Relaxed structures: P63/mmc Ta3AlC2(0001) on Fd-3m CoCr2O4(111)

8 cells of Ta3AlC2(0001) on 2 of CoCr2O4(111), with [11-20] along [10-1]; the film is strained by −4.7% and −4.7% in the plane and +3.1% along its normal. The learned potential PET-MAD placed the film on the substrate, for up to three pairs of terminations. DFT then relaxed up to 6 Å on each side of the interface, with the rest of the substrate held and the rest of the film rigid, and the same atoms of each slab alone.

The interface (16 Al, 32 C, 16 Co, 32 Cr, 64 O and 48 Ta atoms), relaxed in r2SCAN+rVV10:
208
Lattice="5.8707 0 0 0 10.1684 0 0 0 53.76" pbc="T T F"
O 2.184 3.088 7.408
Cr 2.866 2.005 8.632
Co 1.737 4.456 8.621
Co 5.843 0.048 9.449
O 4.244 1.067 9.571
O 1.621 0.98 9.718
O 1.299 5.906 9.736
O 0.018 8.397 9.806
O 3.04 8.525 9.881
O 2.966 3.366 9.983
O 0.11 3.473 9.972
Cr 1.552 7.594 10.614
Cr 2.911 0.007 10.883
Cr 4.47 2.659 10.912
Cr 4.488 7.843 10.946
Cr 1.524 2.584 11.037
Cr 0.226 5.072 11.042
O 2.999 1.666 11.94
O 5.838 6.776 11.86
O 2.983 6.966 11.98
O 1.611 9.259 12.041
O 0.018 1.855 12.065
O 4.623 4.227 12.103
O 4.287 9.349 12.107
O 1.425 4.159 12.23
Co 3.032 5.167 12.723
Co 0.061 0.013 12.753
Cr 2.902 8.482 13.29
Cr 0.006 3.39 13.367
Co 2.943 1.684 13.909
Co 5.866 6.782 13.88
O 1.339 2.616 14.584
O 4.532 2.616 14.584
O 0 4.936 14.584
O 1.596 7.7 14.584
O 4.275 7.7 14.584
O 2.935 10.02 14.584
O 0 0 14.689
O 2.935 5.084 14.689
Cr 0 1.695 15.73
Cr 1.468 4.237 15.73
Cr 4.403 4.237 15.73
Cr 2.935 6.779 15.73
Cr 1.468 9.321 15.73
Cr 4.403 9.321 15.73
O 0 3.389 16.771
O 2.935 8.474 16.771
O 1.339 0.773 16.875
O 4.532 0.773 16.875
O 2.935 3.538 16.875
O 1.596 5.857 16.875
O 4.275 5.857 16.875
O 0 8.622 16.875
Co 2.935 1.695 17.527
Co 0 6.779 17.527
Cr 0 0 18.126
Cr 2.935 5.084 18.126
Co 0 3.389 18.726
Co 2.935 8.474 18.726
O 0 1.546 19.377
O 1.596 4.311 19.377
O 4.275 4.311 19.377
O 2.935 6.631 19.377
O 1.339 9.395 19.377
O 4.532 9.395 19.377
O 2.935 1.695 19.482
O 0 6.779 19.482
Cr 1.468 0.847 20.523
Cr 4.403 0.847 20.523
Cr 2.935 3.389 20.523
Cr 1.468 5.932 20.523
Cr 4.403 5.932 20.523
Cr 0 8.474 20.523
O 0 0 21.564
O 2.935 5.084 21.564
O 2.935 0.148 21.669
O 1.596 2.468 21.669
O 4.275 2.468 21.669
O 0 5.232 21.669
O 1.339 7.552 21.669
O 4.532 7.552 21.669
Co 0.002 3.408 22.253
Co 2.934 8.469 22.396
Cr 2.938 1.628 22.934
Cr 0.002 6.894 22.906
Co 2.934 5.031 23.54
Co 5.869 10.161 23.532
O 0.017 2.862 24.107
O 1.365 6.099 24.075
O 4.505 6.106 24.087
O 1.65 0.768 24.235
O 4.222 0.773 24.219
O 2.943 3.107 24.179
O 5.86 8.328 24.265
O 2.92 8.432 24.407
Cr 0.011 4.778 24.507
Cr 1.477 2.393 25.328
Cr 4.423 2.379 25.322
Cr 4.4 7.631 25.434
Cr 1.444 7.673 25.462
Cr 2.937 10.068 25.472
O 1.342 4.24 25.902
O 4.563 4.231 25.897
O 2.968 1.568 26.459
O 5.87 1.748 26.547
O 5.859 6.905 26.613
O 2.93 6.987 26.592
O 4.401 9.266 26.564
Co 2.963 5.121 26.661
Co 0.412 10.016 26.698
Cr 0.013 5.049 26.909
O 2.971 3.551 27.696
Ta 2.976 1.75 28.653
Ta 0.035 1.78 28.697
Ta 2.971 6.835 28.736
Ta 4.439 9.364 28.663
Ta 0.042 6.837 28.808
Ta 1.514 9.374 28.814
Ta 1.515 4.281 28.929
Ta 4.436 4.281 28.935
C 4.448 0.911 30.032
C 1.514 0.925 30.05
C 1.519 6.003 30.144
C 4.439 6.006 30.142
C 0.036 8.546 30.077
C 2.999 8.525 30.087
C 0.042 3.419 30.173
C 2.975 3.408 30.215
Ta 0.044 0.06 31.393
Ta 2.989 0.06 31.4
Ta 1.519 7.7 31.445
Ta 4.451 7.705 31.438
Ta 1.506 2.579 31.514
Ta 4.453 2.58 31.504
Ta 0.045 5.148 31.498
Ta 2.981 5.153 31.516
C 0.043 1.728 32.826
C 2.981 1.731 32.826
C 1.51 4.292 32.825
C 4.451 4.289 32.823
C 0.049 6.851 32.812
C 2.981 6.853 32.814
C 1.515 9.393 32.792
C 4.449 9.392 32.799
Ta 1.513 0.904 34.132
Ta 4.448 0.904 34.132
Ta 0.045 3.447 34.132
Ta 2.981 3.447 34.132
Ta 1.513 5.989 34.132
Ta 4.448 5.989 34.132
Ta 0.045 8.531 34.132
Ta 2.981 8.531 34.132
Al 0.046 0.058 36.396
Al 2.982 0.058 36.396
Al 1.514 2.6 36.396
Al 4.45 2.6 36.396
Al 0.046 5.142 36.396
Al 2.982 5.142 36.396
Al 1.514 7.684 36.396
Al 4.45 7.684 36.396
Ta 1.515 0.905 38.663
Ta 4.451 0.905 38.663
Ta 0.048 3.447 38.663
Ta 2.983 3.447 38.663
Ta 1.515 5.989 38.663
Ta 4.451 5.989 38.663
Ta 0.048 8.531 38.663
Ta 2.983 8.531 38.663
C 0.047 1.753 39.99
C 2.982 1.753 39.99
C 1.514 4.295 39.99
C 4.45 4.295 39.99
C 0.047 6.837 39.99
C 2.982 6.837 39.99
C 1.514 9.379 39.99
C 4.45 9.379 39.99
Ta 0.047 0.058 41.334
Ta 2.983 0.058 41.334
Ta 1.515 2.6 41.334
Ta 4.45 2.6 41.334
Ta 0.047 5.143 41.334
Ta 2.983 5.143 41.334
Ta 1.515 7.685 41.334
Ta 4.45 7.685 41.334
C 1.513 0.907 42.675
C 4.449 0.907 42.675
C 0.046 3.449 42.675
C 2.981 3.449 42.675
C 1.513 5.991 42.675
C 4.449 5.991 42.675
C 0.046 8.533 42.675
C 2.981 8.533 42.675
Ta 0.046 1.755 43.988
Ta 2.982 1.755 43.988
Ta 1.514 4.297 43.988
Ta 4.449 4.297 43.988
Ta 0.046 6.839 43.988
Ta 2.982 6.839 43.988
Ta 1.514 9.381 43.988
Ta 4.449 9.381 43.988
Al 0.047 0.059 46.228
Al 2.982 0.059 46.228
Al 1.514 2.602 46.228
Al 4.45 2.602 46.228
Al 0.047 5.144 46.228
Al 2.982 5.144 46.228
Al 1.514 7.686 46.228
Al 4.45 7.686 46.228

The slab of Fd-3m CoCr2O4(111) alone (16 Co, 32 Cr and 64 O atoms), relaxed in r2SCAN+rVV10:
112
Lattice="5.8707 0 0 0 10.1684 0 0 0 34.56" pbc="T T F"
O 2.184 3.088 6.561
Cr 2.866 2.005 7.786
Co 1.737 4.456 7.775
Co 5.843 0.048 8.602
O 4.244 1.067 8.724
O 1.621 0.98 8.871
O 1.299 5.906 8.889
O 0.018 8.397 8.959
O 3.04 8.525 9.034
O 2.966 3.366 9.136
O 0.11 3.473 9.125
Cr 1.552 7.594 9.768
Cr 2.911 0.007 10.036
Cr 4.47 2.659 10.066
Cr 4.488 7.843 10.099
Cr 1.524 2.584 10.19
Cr 0.226 5.072 10.195
O 5.838 6.776 11.014
O 2.999 1.666 11.093
O 2.983 6.966 11.134
O 0.018 1.855 11.218
O 1.611 9.259 11.194
O 4.623 4.227 11.256
O 4.287 9.349 11.26
O 1.425 4.159 11.383
Co 0.061 0.013 11.906
Co 3.032 5.167 11.876
Cr 2.902 8.482 12.443
Cr 0.006 3.39 12.52
Co 5.866 6.782 13.034
Co 2.943 1.684 13.062
O 1.339 2.616 13.737
O 4.532 2.616 13.737
O 0 4.936 13.737
O 1.596 7.7 13.737
O 4.275 7.7 13.737
O 2.935 10.02 13.737
O 0 0 13.842
O 2.935 5.084 13.842
Cr 0 1.695 14.883
Cr 1.468 4.237 14.883
Cr 4.403 4.237 14.883
Cr 2.935 6.779 14.883
Cr 1.468 9.321 14.883
Cr 4.403 9.321 14.883
O 0 3.389 15.924
O 2.935 8.474 15.924
O 1.339 0.773 16.029
O 4.532 0.773 16.029
O 2.935 3.538 16.029
O 1.596 5.857 16.029
O 4.275 5.857 16.029
O 0 8.622 16.029
Co 2.935 1.695 16.68
Co 0 6.779 16.68
Cr 0 0 17.28
Cr 2.935 5.084 17.28
Co 0 3.389 17.879
Co 2.935 8.474 17.879
O 0 1.546 18.53
O 1.596 4.311 18.53
O 4.275 4.311 18.53
O 2.935 6.631 18.53
O 1.339 9.395 18.53
O 4.532 9.395 18.53
O 2.935 1.695 18.635
O 0 6.779 18.635
Cr 1.468 0.847 19.676
Cr 4.403 0.847 19.676
Cr 2.935 3.389 19.676
Cr 1.468 5.932 19.676
Cr 4.403 5.932 19.676
Cr 0 8.474 19.676
O 0 0 20.717
O 2.935 5.084 20.717
O 2.935 0.148 20.822
O 1.596 2.468 20.822
O 4.275 2.468 20.822
O 0 5.232 20.822
O 1.339 7.552 20.822
O 4.532 7.552 20.822
Co 0.004 3.393 21.479
Co 2.937 8.465 21.504
Cr 2.929 1.695 22.041
Cr 5.861 6.78 22.087
Co 2.977 5.084 22.68
Co 0.053 10.114 22.672
O 4.301 0.91 23.229
O 1.632 0.894 23.299
O 2.945 3.231 23.309
O 1.341 5.978 23.311
O 0.058 3.38 23.429
O 4.568 5.991 23.356
O 0.03 8.298 23.369
O 2.933 8.433 23.465
Cr 4.438 2.516 24.387
Cr 3.08 10.155 24.376
Cr 1.516 2.474 24.476
Cr 0.022 5.06 24.513
Cr 1.498 7.479 24.477
Cr 4.436 7.614 24.592
O 3.037 1.619 25.421
O 5.869 1.77 25.498
O 0.052 6.738 25.483
O 2.93 6.822 25.54
O 4.269 9.311 25.559
O 1.319 4.047 25.704
O 4.564 4.077 25.651
Co 2.917 5.024 25.811
Co 4.7 0.569 26.69
Cr 5.732 3.1 26.862
O 4.992 1.928 27.919

The strained slab of P63/mmc Ta3AlC2(0001) alone (16 Al, 32 C and 48 Ta atoms), relaxed in r2SCAN+rVV10:
96
Lattice="5.8707 0 0 0 10.1684 0 0 0 30.72" pbc="T T F"
Ta 2.9 1.773 6.656
Ta 5.835 1.774 6.656
Ta 1.432 4.316 6.656
Ta 4.368 4.315 6.656
Ta 2.9 6.857 6.656
Ta 5.835 6.857 6.656
Ta 1.432 9.4 6.656
Ta 4.368 9.399 6.656
C 1.432 0.927 7.937
C 4.368 0.927 7.937
C 2.9 3.469 7.937
C 5.835 3.469 7.937
C 1.432 6.011 7.937
C 4.368 6.011 7.937
C 2.9 8.553 7.937
C 5.835 8.553 7.937
Ta 2.9 0.08 9.28
Ta 5.835 0.08 9.28
Ta 1.432 2.622 9.279
Ta 4.367 2.622 9.28
Ta 2.9 5.164 9.28
Ta 5.835 5.164 9.28
Ta 1.432 7.706 9.28
Ta 4.367 7.707 9.28
C 2.9 1.774 10.637
C 5.835 1.774 10.637
C 1.432 4.316 10.637
C 4.368 4.316 10.637
C 2.9 6.858 10.637
C 5.835 6.858 10.637
C 1.432 9.4 10.637
C 4.368 9.4 10.637
Ta 1.432 0.925 11.97
Ta 4.368 0.925 11.97
Ta 2.9 3.467 11.97
Ta 5.835 3.467 11.97
Ta 1.432 6.009 11.97
Ta 4.368 6.009 11.97
Ta 2.9 8.552 11.97
Ta 5.835 8.552 11.97
Al 2.901 0.079 14.234
Al 5.836 0.079 14.234
Al 1.433 2.621 14.234
Al 4.369 2.621 14.234
Al 2.901 5.163 14.234
Al 5.836 5.163 14.234
Al 1.433 7.705 14.234
Al 4.369 7.705 14.234
Ta 1.435 0.925 16.5
Ta 4.37 0.925 16.5
Ta 2.902 3.467 16.5
Ta 5.838 3.467 16.5
Ta 1.435 6.01 16.5
Ta 4.37 6.01 16.5
Ta 2.902 8.552 16.5
Ta 5.838 8.552 16.5
C 2.901 1.774 17.827
C 5.837 1.774 17.827
C 1.433 4.316 17.827
C 4.369 4.316 17.827
C 2.901 6.858 17.827
C 5.837 6.858 17.827
C 1.433 9.4 17.827
C 4.369 9.4 17.827
Ta 2.902 0.079 19.171
Ta 5.837 0.079 19.171
Ta 1.434 2.621 19.171
Ta 4.37 2.621 19.171
Ta 2.902 5.163 19.171
Ta 5.837 5.163 19.171
Ta 1.434 7.705 19.171
Ta 4.37 7.705 19.171
C 1.433 0.928 20.512
C 4.368 0.928 20.512
C 2.9 3.47 20.512
C 5.836 3.47 20.512
C 1.433 6.012 20.512
C 4.368 6.012 20.512
C 2.9 8.554 20.512
C 5.836 8.554 20.512
Ta 2.901 1.775 21.825
Ta 5.836 1.775 21.825
Ta 1.433 4.317 21.825
Ta 4.369 4.317 21.825
Ta 2.901 6.86 21.825
Ta 5.836 6.86 21.825
Ta 1.433 9.402 21.825
Ta 4.369 9.402 21.825
Al 2.901 0.08 24.065
Al 5.837 0.08 24.065
Al 1.434 2.622 24.065
Al 4.369 2.622 24.065
Al 2.901 5.164 24.065
Al 5.837 5.164 24.065
Al 1.434 7.707 24.065
Al 4.369 7.707 24.065

The slab of Fd-3m CoCr2O4(111) alone (16 Co, 32 Cr and 64 O atoms), relaxed in r2SCAN+rVV10:
112
Lattice="5.8707 0 0 0 10.1684 0 0 0 34.56" pbc="T T F"
O 2.19 3.092 6.562
Cr 2.866 2.006 7.787
Co 1.742 4.46 7.774
Co 5.843 0.047 8.603
O 4.243 1.068 8.725
O 1.621 0.98 8.87
O 1.301 5.906 8.89
O 0.018 8.396 8.96
O 3.04 8.525 9.034
O 2.966 3.367 9.137
O 0.11 3.472 9.126
Cr 1.552 7.595 9.769
Cr 2.912 0.006 10.036
Cr 4.47 2.659 10.066
Cr 4.488 7.843 10.1
Cr 1.524 2.584 10.19
Cr 0.226 5.072 10.195
O 5.838 6.775 11.014
O 2.999 1.665 11.094
O 2.983 6.965 11.135
O 0.018 1.855 11.218
O 1.611 9.259 11.193
O 4.623 4.227 11.256
O 4.288 9.349 11.261
O 1.425 4.16 11.383
Co 0.062 0.013 11.906
Co 3.032 5.167 11.876
Cr 2.902 8.482 12.443
Cr 0.006 3.39 12.52
Co 5.866 6.782 13.034
Co 2.942 1.684 13.062
O 1.339 2.616 13.737
O 4.532 2.616 13.737
O 0 4.936 13.737
O 1.596 7.7 13.737
O 4.275 7.7 13.737
O 2.935 10.02 13.737
O 0 0 13.842
O 2.935 5.084 13.842
Cr 0 1.695 14.883
Cr 1.468 4.237 14.883
Cr 4.403 4.237 14.883
Cr 2.935 6.779 14.883
Cr 1.468 9.321 14.883
Cr 4.403 9.321 14.883
O 0 3.389 15.924
O 2.935 8.474 15.924
O 1.339 0.773 16.029
O 4.532 0.773 16.029
O 2.935 3.538 16.029
O 1.596 5.857 16.029
O 4.275 5.857 16.029
O 0 8.622 16.029
Co 2.935 1.695 16.68
Co 0 6.779 16.68
Cr 0 0 17.28
Cr 2.935 5.084 17.28
Co 0 3.389 17.879
Co 2.935 8.474 17.879
O 0 1.546 18.53
O 1.596 4.311 18.53
O 4.275 4.311 18.53
O 2.935 6.631 18.53
O 1.339 9.395 18.53
O 4.532 9.395 18.53
O 2.935 1.695 18.635
O 0 6.779 18.635
Cr 1.468 0.847 19.676
Cr 4.403 0.847 19.676
Cr 2.935 3.389 19.676
Cr 1.468 5.932 19.676
Cr 4.403 5.932 19.676
Cr 0 8.474 19.676
O 0 0 20.717
O 2.935 5.084 20.717
O 2.935 0.148 20.822
O 1.596 2.468 20.822
O 4.275 2.468 20.822
O 0 5.232 20.822
O 1.339 7.552 20.822
O 4.532 7.552 20.822
Co 0.004 3.393 21.479
Co 2.937 8.465 21.504
Cr 2.929 1.695 22.041
Cr 5.861 6.78 22.087
Co 2.977 5.084 22.68
Co 0.052 10.114 22.672
O 4.301 0.91 23.229
O 1.631 0.894 23.298
O 2.945 3.232 23.309
O 1.341 5.978 23.31
O 0.058 3.38 23.429
O 4.568 5.991 23.355
O 0.029 8.298 23.37
O 2.933 8.433 23.465
Cr 4.438 2.515 24.387
Cr 3.079 10.154 24.376
Cr 1.516 2.475 24.476
Cr 0.022 5.059 24.513
Cr 1.498 7.479 24.477
Cr 4.436 7.614 24.592
O 3.037 1.619 25.421
O 5.869 1.77 25.498
O 0.052 6.738 25.483
O 2.93 6.822 25.54
O 4.268 9.311 25.559
O 1.318 4.047 25.704
O 4.564 4.077 25.651
Co 2.917 5.024 25.811
Co 4.699 0.569 26.689
Cr 5.732 3.1 26.862
O 4.992 1.928 27.919

The interface (16 Al, 32 C, 16 Co, 32 Cr, 64 O and 48 Ta atoms), relaxed in r2SCAN+rVV10:
208
Lattice="5.8707 0 0 0 10.1684 0 0 0 51.84" pbc="T T F"
O 2.184 3.088 6.534
Co 1.737 4.456 7.747
Cr 2.866 2.005 7.758
Co 5.843 0.048 8.574
O 4.244 1.067 8.696
O 1.621 0.98 8.843
O 1.299 5.906 8.861
O 0.018 8.397 8.931
O 3.04 8.525 9.006
O 2.966 3.366 9.108
O 0.11 3.473 9.097
Cr 1.552 7.594 9.74
Cr 2.911 0.007 10.008
Cr 4.47 2.659 10.037
Cr 4.488 7.843 10.071
Cr 1.524 2.584 10.162
Cr 0.226 5.072 10.167
O 5.838 6.776 10.986
O 2.999 1.666 11.065
O 2.983 6.966 11.106
O 0.018 1.855 11.19
O 4.623 4.227 11.229
O 1.611 9.259 11.166
O 4.287 9.349 11.232
O 1.425 4.159 11.355
Co 3.032 5.167 11.848
Co 0.061 0.013 11.878
Cr 2.902 8.482 12.415
Cr 0.006 3.39 12.492
Co 2.943 1.684 13.034
Co 5.866 6.782 13.006
O 1.339 2.616 13.709
O 4.532 2.616 13.709
O 0 4.936 13.709
O 1.596 7.7 13.709
O 4.275 7.7 13.709
O 2.935 10.02 13.709
O 0 0 13.814
O 2.935 5.084 13.814
Cr 0 1.695 14.855
Cr 1.468 4.237 14.855
Cr 4.403 4.237 14.855
Cr 2.935 6.779 14.855
Cr 1.468 9.321 14.855
Cr 4.403 9.321 14.855
O 0 3.389 15.896
O 2.935 8.474 15.896
O 1.339 0.773 16.001
O 4.532 0.773 16.001
O 2.935 3.538 16.001
O 1.596 5.857 16.001
O 4.275 5.857 16.001
O 0 8.622 16.001
Co 2.935 1.695 16.652
Co 0 6.779 16.652
Cr 0 0 17.252
Cr 2.935 5.084 17.252
Co 0 3.389 17.851
Co 2.935 8.474 17.851
O 0 1.546 18.502
O 1.596 4.311 18.502
O 4.275 4.311 18.502
O 2.935 6.631 18.502
O 1.339 9.395 18.502
O 4.532 9.395 18.502
O 2.935 1.695 18.607
O 0 6.779 18.607
Cr 1.468 0.847 19.648
Cr 4.403 0.847 19.648
Cr 2.935 3.389 19.648
Cr 1.468 5.932 19.648
Cr 4.403 5.932 19.648
Cr 0 8.474 19.648
O 0 0 20.689
O 2.935 5.084 20.689
O 2.935 0.148 20.794
O 1.596 2.468 20.794
O 4.275 2.468 20.794
O 0 5.232 20.794
O 1.339 7.552 20.794
O 4.532 7.552 20.794
Co 5.87 3.392 21.357
Co 2.934 8.47 21.514
Cr 2.944 1.658 22.018
Cr 5.869 6.826 22.062
Co 2.929 5.115 22.647
Co 5.867 10.137 22.661
O 2.944 3.222 23.213
O 1.641 0.848 23.27
O 4.245 0.871 23.293
O 5.858 3.37 23.284
O 1.35 6.074 23.285
O 4.503 6.093 23.307
O 5.859 8.32 23.389
O 2.926 8.482 23.541
Cr 1.469 2.512 24.277
Cr 4.401 2.518 24.335
Cr 5.869 5.103 24.301
Cr 2.938 10.139 24.538
Cr 4.389 7.638 24.583
Cr 1.465 7.673 24.586
O 1.354 4.167 25.271
O 0.009 1.764 25.352
O 4.562 4.164 25.36
O 2.922 1.736 25.543
O 0 6.714 25.617
O 2.933 6.933 25.713
O 4.348 9.292 25.718
Co 0.401 10.105 25.846
Co 2.956 4.908 26.055
Cr 0.135 3.415 26.527
Al 2.874 1.687 27.43
Al 0.064 6.721 27.512
O 4.535 2.556 27.633
Al 2.987 6.814 27.584
Al 4.487 9.253 27.585
Al 1.52 9.217 27.724
Al 0.112 1.326 27.904
Al 4.295 4.484 28.008
Al 1.701 4.502 28.053
Ta 4.478 7.551 29.923
Ta 3.012 10.117 29.919
Ta 1.546 2.482 29.996
Ta 4.476 2.488 30.035
Ta 1.538 7.54 29.954
Ta 0.065 5.041 30.085
Ta 0.064 10.071 30.063
Ta 3.01 5.045 30.198
C 1.549 0.778 31.315
C 4.462 0.787 31.324
C 0.071 8.381 31.322
C 3.008 8.412 31.282
C 0.069 3.318 31.353
C 3.009 3.308 31.37
C 1.522 5.897 31.386
C 4.491 5.906 31.38
Ta 0.072 1.626 32.683
Ta 3.004 1.625 32.681
Ta 1.535 4.168 32.705
Ta 4.476 4.17 32.711
Ta 0.071 6.723 32.701
Ta 3.007 6.729 32.704
Ta 1.543 9.257 32.669
Ta 4.471 9.257 32.667
C 1.539 2.479 34.031
C 4.474 2.479 34.031
C 0.071 5.021 34.031
C 3.006 5.021 34.031
C 1.539 7.563 34.031
C 4.474 7.563 34.031
C 0.071 10.105 34.031
C 3.006 10.105 34.031
Ta 1.539 0.785 35.36
Ta 4.474 0.785 35.36
Ta 0.071 3.327 35.36
Ta 3.006 3.327 35.36
Ta 1.539 5.869 35.36
Ta 4.474 5.869 35.36
Ta 0.071 8.411 35.36
Ta 3.006 8.411 35.36
Al 0.07 1.631 37.623
Al 3.006 1.631 37.623
Al 1.538 4.173 37.623
Al 4.473 4.173 37.623
Al 0.07 6.715 37.623
Al 3.006 6.715 37.623
Al 1.538 9.258 37.623
Al 4.473 9.258 37.623
Ta 1.538 0.782 39.889
Ta 4.473 0.782 39.889
Ta 0.07 3.324 39.889
Ta 3.006 3.324 39.889
Ta 1.538 5.866 39.889
Ta 4.473 5.866 39.889
Ta 0.07 8.408 39.889
Ta 3.006 8.408 39.889
C 1.539 2.477 41.209
C 4.474 2.477 41.209
C 0.071 5.019 41.209
C 3.007 5.019 41.209
C 1.539 7.561 41.209
C 4.474 7.561 41.209
C 0.071 10.103 41.209
C 3.007 10.103 41.209
Ta 0.072 1.63 42.573
Ta 3.007 1.63 42.573
Ta 1.54 4.172 42.573
Ta 4.475 4.172 42.573
Ta 0.072 6.714 42.573
Ta 3.007 6.714 42.573
Ta 1.54 9.256 42.573
Ta 4.475 9.256 42.573
C 1.538 0.784 43.908
C 4.473 0.784 43.908
C 0.07 3.326 43.908
C 3.006 3.326 43.908
C 1.538 5.868 43.908
C 4.473 5.868 43.908
C 0.07 8.41 43.908
C 3.006 8.41 43.908
Ta 1.537 2.475 45.204
Ta 4.472 2.475 45.204
Ta 0.069 5.017 45.204
Ta 3.005 5.017 45.204
Ta 1.537 7.559 45.204
Ta 4.472 7.559 45.204
Ta 0.069 10.101 45.204
Ta 3.005 10.101 45.204

The strained slab of P63/mmc Ta3AlC2(0001) alone (16 Al, 32 C and 48 Ta atoms), relaxed in r2SCAN+rVV10:
96
Lattice="5.8707 0 0 0 10.1684 0 0 0 30.72" pbc="T T F"
Al 2.93 1.749 6.605
Al 5.865 1.749 6.605
Al 1.462 4.291 6.605
Al 4.398 4.291 6.605
Al 2.93 6.833 6.605
Al 5.865 6.833 6.605
Al 1.462 9.376 6.605
Al 4.398 9.376 6.605
Ta 2.93 0.058 8.887
Ta 5.866 0.058 8.888
Ta 1.462 2.6 8.887
Ta 4.398 2.6 8.887
Ta 2.93 5.142 8.887
Ta 5.866 5.142 8.888
Ta 1.462 7.684 8.887
Ta 4.398 7.684 8.887
C 1.463 0.906 10.205
C 4.398 0.906 10.205
C 2.93 3.448 10.205
C 5.866 3.448 10.205
C 1.463 5.99 10.205
C 4.398 5.99 10.205
C 2.93 8.532 10.205
C 5.866 8.532 10.205
Ta 2.931 1.756 11.555
Ta 5.866 1.756 11.555
Ta 1.463 4.298 11.555
Ta 4.398 4.298 11.555
Ta 2.931 6.84 11.555
Ta 5.866 6.84 11.555
Ta 1.463 9.382 11.555
Ta 4.398 9.382 11.555
C 2.93 0.06 12.893
C 5.866 0.06 12.893
C 1.463 2.602 12.893
C 4.398 2.602 12.893
C 2.93 5.144 12.893
C 5.866 5.144 12.893
C 1.463 7.686 12.893
C 4.398 7.686 12.893
Ta 1.463 0.907 14.222
Ta 4.398 0.907 14.222
Ta 2.93 3.45 14.222
Ta 5.866 3.45 14.222
Ta 1.463 5.992 14.222
Ta 4.398 5.992 14.222
Ta 2.93 8.534 14.222
Ta 5.866 8.534 14.222
Al 2.93 1.754 16.485
Al 5.865 1.754 16.485
Al 1.462 4.296 16.485
Al 4.397 4.296 16.485
Al 2.93 6.838 16.485
Al 5.865 6.838 16.485
Al 1.462 9.38 16.485
Al 4.397 9.38 16.485
Ta 1.462 0.904 18.751
Ta 4.397 0.904 18.751
Ta 2.93 3.446 18.751
Ta 5.865 3.446 18.751
Ta 1.462 5.989 18.751
Ta 4.397 5.989 18.751
Ta 2.93 8.531 18.751
Ta 5.865 8.531 18.751
C 2.931 0.057 20.071
C 5.866 0.057 20.071
C 1.463 2.599 20.071
C 4.398 2.599 20.071
C 2.931 5.141 20.071
C 5.866 5.141 20.071
C 1.463 7.683 20.071
C 4.398 7.683 20.071
Ta 2.931 1.752 21.434
Ta 5.867 1.752 21.434
Ta 1.464 4.295 21.434
Ta 4.399 4.295 21.434
Ta 2.931 6.837 21.434
Ta 5.867 6.837 21.434
Ta 1.464 9.379 21.434
Ta 4.399 9.379 21.434
C 1.462 0.906 22.77
C 4.397 0.906 22.77
C 2.93 3.448 22.77
C 5.865 3.448 22.77
C 1.462 5.99 22.77
C 4.397 5.99 22.77
C 2.93 8.533 22.77
C 5.865 8.533 22.77
Ta 2.929 0.055 24.066
Ta 5.864 0.055 24.066
Ta 1.461 2.598 24.066
Ta 4.396 2.598 24.066
Ta 2.929 5.139 24.066
Ta 5.864 5.139 24.066
Ta 1.461 7.682 24.066
Ta 4.396 7.682 24.066
